Relaxed structures: I4/mmm Ca4As2O(001) on F-43m AlSb(110)

4 cells of Ca4As2O(001) on 3 of AlSb(110), with [1-10] along [001]; the film is strained by +2.1% and −3.8% in the plane and +0.6% along its normal. The learned potential PET-MAD placed the film on the substrate, for up to three pairs of terminations. DFT then relaxed up to 6 Å on each side of the interface, with the rest of the substrate held and the rest of the film rigid, and the same atoms of each slab alone.

The interface (33 Al, 24 As, 48 Ca, 12 O and 33 Sb atoms), relaxed in r2SCAN+rVV10:
150
Lattice="0 6.1652 0 -13.0783 0 0 0 0 60.48" pbc="T T F"
Sb -10.903 1.735 7.789
Sb -6.543 1.735 7.789
Sb -2.184 1.735 7.789
Al -8.726 0.486 8.599
Al -4.366 0.486 8.599
Al -0.007 0.486 8.599
Al -10.896 3.056 10.116
Al -6.537 3.056 10.116
Al -2.177 3.056 10.116
Sb -13.076 4.606 10.255
Sb -8.717 4.606 10.255
Sb -4.357 4.606 10.255
Al -8.72 0.02 12.415
Al -4.36 0.02 12.415
Al -0.001 0.02 12.415
Sb -10.897 1.57 12.369
Sb -6.538 1.57 12.369
Sb -2.178 1.57 12.369
Al -10.899 3.083 14.572
Al -6.539 3.083 14.572
Al -2.18 3.083 14.572
Sb -8.719 4.624 14.572
Sb -4.359 4.624 14.572
Sb 0 4.624 14.572
Al -8.719 0 16.751
Al -4.359 0 16.751
Al 0 0 16.751
Sb -10.899 1.541 16.751
Sb -6.539 1.541 16.751
Sb -2.18 1.541 16.751
Al -10.899 3.083 18.931
Al -6.539 3.083 18.931
Al -2.18 3.083 18.931
Sb -8.719 4.624 18.931
Sb -4.359 4.624 18.931
Sb 0 4.624 18.931
Al -8.719 0 21.111
Al -4.359 0 21.111
Al 0 0 21.111
Sb -10.899 1.541 21.111
Sb -6.539 1.541 21.111
Sb -2.18 1.541 21.111
Al -10.899 3.083 23.291
Al -6.539 3.083 23.291
Al -2.18 3.083 23.291
Sb -8.719 4.624 23.291
Sb -4.359 4.624 23.291
Sb 0 4.624 23.291
Al -8.719 0.067 25.375
Sb -10.945 1.514 25.418
Sb -6.493 1.514 25.418
Sb -2.18 1.571 25.496
Al -4.315 6.119 25.56
Al -0.045 6.12 25.56
Al -10.948 3.119 27.519
Al -6.49 3.117 27.52
Sb -8.719 4.581 27.458
Al -2.18 3.045 27.733
Sb -4.349 4.646 27.866
Sb -0.011 4.647 27.865
Al -8.719 0.531 28.931
Sb -2.181 1.463 29.826
Sb -10.81 1.782 29.795
Sb -6.628 1.782 29.798
Al -12.884 0.168 30.062
Al -4.554 0.168 30.062
Ca -8.722 0.296 32.229
Ca -12.139 3.167 32.319
Ca -5.287 3.166 32.317
Ca -2.178 0.064 32.512
As -12.19 0.018 32.663
As -5.245 0.018 32.663
As -8.721 3.256 32.928
As -2.178 3.232 33.04
O -8.718 0.152 34.823
O -11.99 3.194 34.914
O -5.445 3.194 34.909
Ca -10.348 4.756 34.863
Ca -7.088 4.756 34.859
Ca -10.326 1.711 34.96
Ca -7.11 1.71 34.957
Ca -3.789 1.675 35.007
Ca -0.568 1.674 35.006
Ca -3.796 4.725 35.024
Ca -0.562 4.726 35.025
O -2.179 0.123 35.078
As -11.987 0.128 37.087
As -5.448 0.128 37.087
As -8.718 3.21 37.087
As -2.178 3.21 37.087
Ca -8.719 0.128 37.617
Ca -2.18 0.128 37.617
Ca -11.988 3.21 37.617
Ca -5.449 3.21 37.617
Ca -11.988 0.128 40.043
Ca -5.449 0.128 40.043
Ca -8.719 3.211 40.043
Ca -2.18 3.211 40.043
As -8.72 0.128 40.575
As -2.181 0.128 40.575
As -11.99 3.21 40.575
As -5.451 3.21 40.575
O -11.988 0.129 42.694
O -5.449 0.129 42.694
Ca -10.353 1.67 42.696
Ca -7.085 1.67 42.695
Ca -3.814 1.67 42.696
Ca -0.545 1.67 42.695
O -8.719 3.212 42.694
O -2.179 3.212 42.694
Ca -10.354 4.752 42.695
Ca -7.083 4.752 42.696
Ca -3.815 4.752 42.695
Ca -0.544 4.752 42.696
As -8.718 0.128 44.815
As -2.178 0.128 44.815
As -11.987 3.21 44.815
As -5.448 3.21 44.815
Ca -11.988 0.128 45.346
Ca -5.449 0.128 45.346
Ca -8.719 3.21 45.346
Ca -2.18 3.21 45.346
Ca -8.719 0.128 47.771
Ca -2.18 0.128 47.771
Ca -11.988 3.211 47.771
Ca -5.449 3.211 47.771
As -11.99 0.128 48.304
As -5.451 0.128 48.304
As -8.72 3.21 48.304
As -2.181 3.21 48.304
Ca -10.354 1.67 50.414
Ca -7.084 1.669 50.414
Ca -3.815 1.67 50.414
Ca -0.545 1.669 50.414
Ca -10.354 4.752 50.414
Ca -7.085 4.753 50.414
Ca -3.814 4.752 50.414
Ca -0.545 4.753 50.414
O -8.718 0.127 50.461
O -2.179 0.127 50.461
O -11.988 3.21 50.461
O -5.449 3.21 50.461
As -11.988 0.126 52.538
As -5.449 0.126 52.538
As -8.719 3.208 52.538
As -2.18 3.208 52.538
Ca -8.719 0.13 52.949
Ca -2.179 0.13 52.949
Ca -11.988 3.212 52.949
Ca -5.449 3.212 52.949

The strained slab of I4/mmm Ca4As2O(001) alone (24 As, 48 Ca and 12 O atoms), relaxed in r2SCAN+rVV10:
84
Lattice="0 6.1652 0 -13.0783 0 0 0 0 33.6" pbc="T T F"
Ca -11.961 2.704 6.539
Ca -5.431 2.703 6.539
Ca -8.692 5.786 6.539
Ca -2.152 5.785 6.54
As -8.696 2.698 6.952
As -2.157 2.698 6.951
As -11.965 5.782 6.952
As -5.43 5.781 6.952
O -11.964 2.7 9.019
O -5.426 2.7 9.018
O -8.695 5.783 9.019
O -2.156 5.782 9.016
Ca -10.331 1.158 9.076
Ca -7.058 1.156 9.077
Ca -3.79 1.16 9.073
Ca -0.52 1.158 9.073
Ca -10.331 4.242 9.075
Ca -7.064 4.239 9.077
Ca -3.793 4.243 9.074
Ca -0.524 4.24 9.076
As -8.696 2.701 11.199
As -2.156 2.701 11.199
As -11.965 5.783 11.199
As -5.426 5.783 11.199
Ca -11.966 2.701 11.729
Ca -5.427 2.701 11.729
Ca -8.697 5.783 11.729
Ca -2.158 5.783 11.729
Ca -8.697 2.701 14.155
Ca -2.158 2.701 14.155
Ca -11.966 5.784 14.155
Ca -5.427 5.784 14.155
As -11.968 2.7 14.687
As -5.429 2.7 14.687
As -8.698 5.783 14.687
As -2.159 5.783 14.687
Ca -10.331 1.16 16.808
Ca -7.063 1.16 16.806
Ca -3.792 1.16 16.808
Ca -0.523 1.16 16.806
O -8.697 2.702 16.805
O -2.157 2.702 16.805
Ca -10.332 4.242 16.806
Ca -7.061 4.242 16.808
Ca -3.793 4.242 16.806
Ca -0.522 4.242 16.808
O -11.966 5.785 16.805
O -5.427 5.785 16.805
As -11.965 2.701 18.927
As -5.426 2.701 18.927
As -8.696 5.783 18.927
As -2.156 5.783 18.927
Ca -8.697 2.701 19.458
Ca -2.158 2.701 19.458
Ca -11.966 5.783 19.458
Ca -5.427 5.783 19.458
Ca -11.966 2.701 21.883
Ca -5.427 2.701 21.883
Ca -8.697 5.784 21.883
Ca -2.158 5.784 21.883
As -8.698 2.7 22.415
As -2.159 2.7 22.415
As -11.968 5.783 22.415
As -5.429 5.783 22.415
Ca -10.332 1.16 24.526
Ca -7.062 1.159 24.526
Ca -3.793 1.16 24.526
Ca -0.523 1.159 24.526
Ca -10.332 4.242 24.526
Ca -7.062 4.243 24.526
Ca -3.792 4.242 24.526
Ca -0.523 4.243 24.526
O -11.966 2.7 24.573
O -5.427 2.7 24.573
O -8.696 5.783 24.573
O -2.157 5.783 24.573
As -8.697 2.699 26.649
As -2.158 2.699 26.649
As -11.966 5.781 26.649
As -5.427 5.781 26.649
Ca -11.966 2.703 27.061
Ca -5.427 2.703 27.061
Ca -8.697 5.785 27.061
Ca -2.157 5.785 27.061
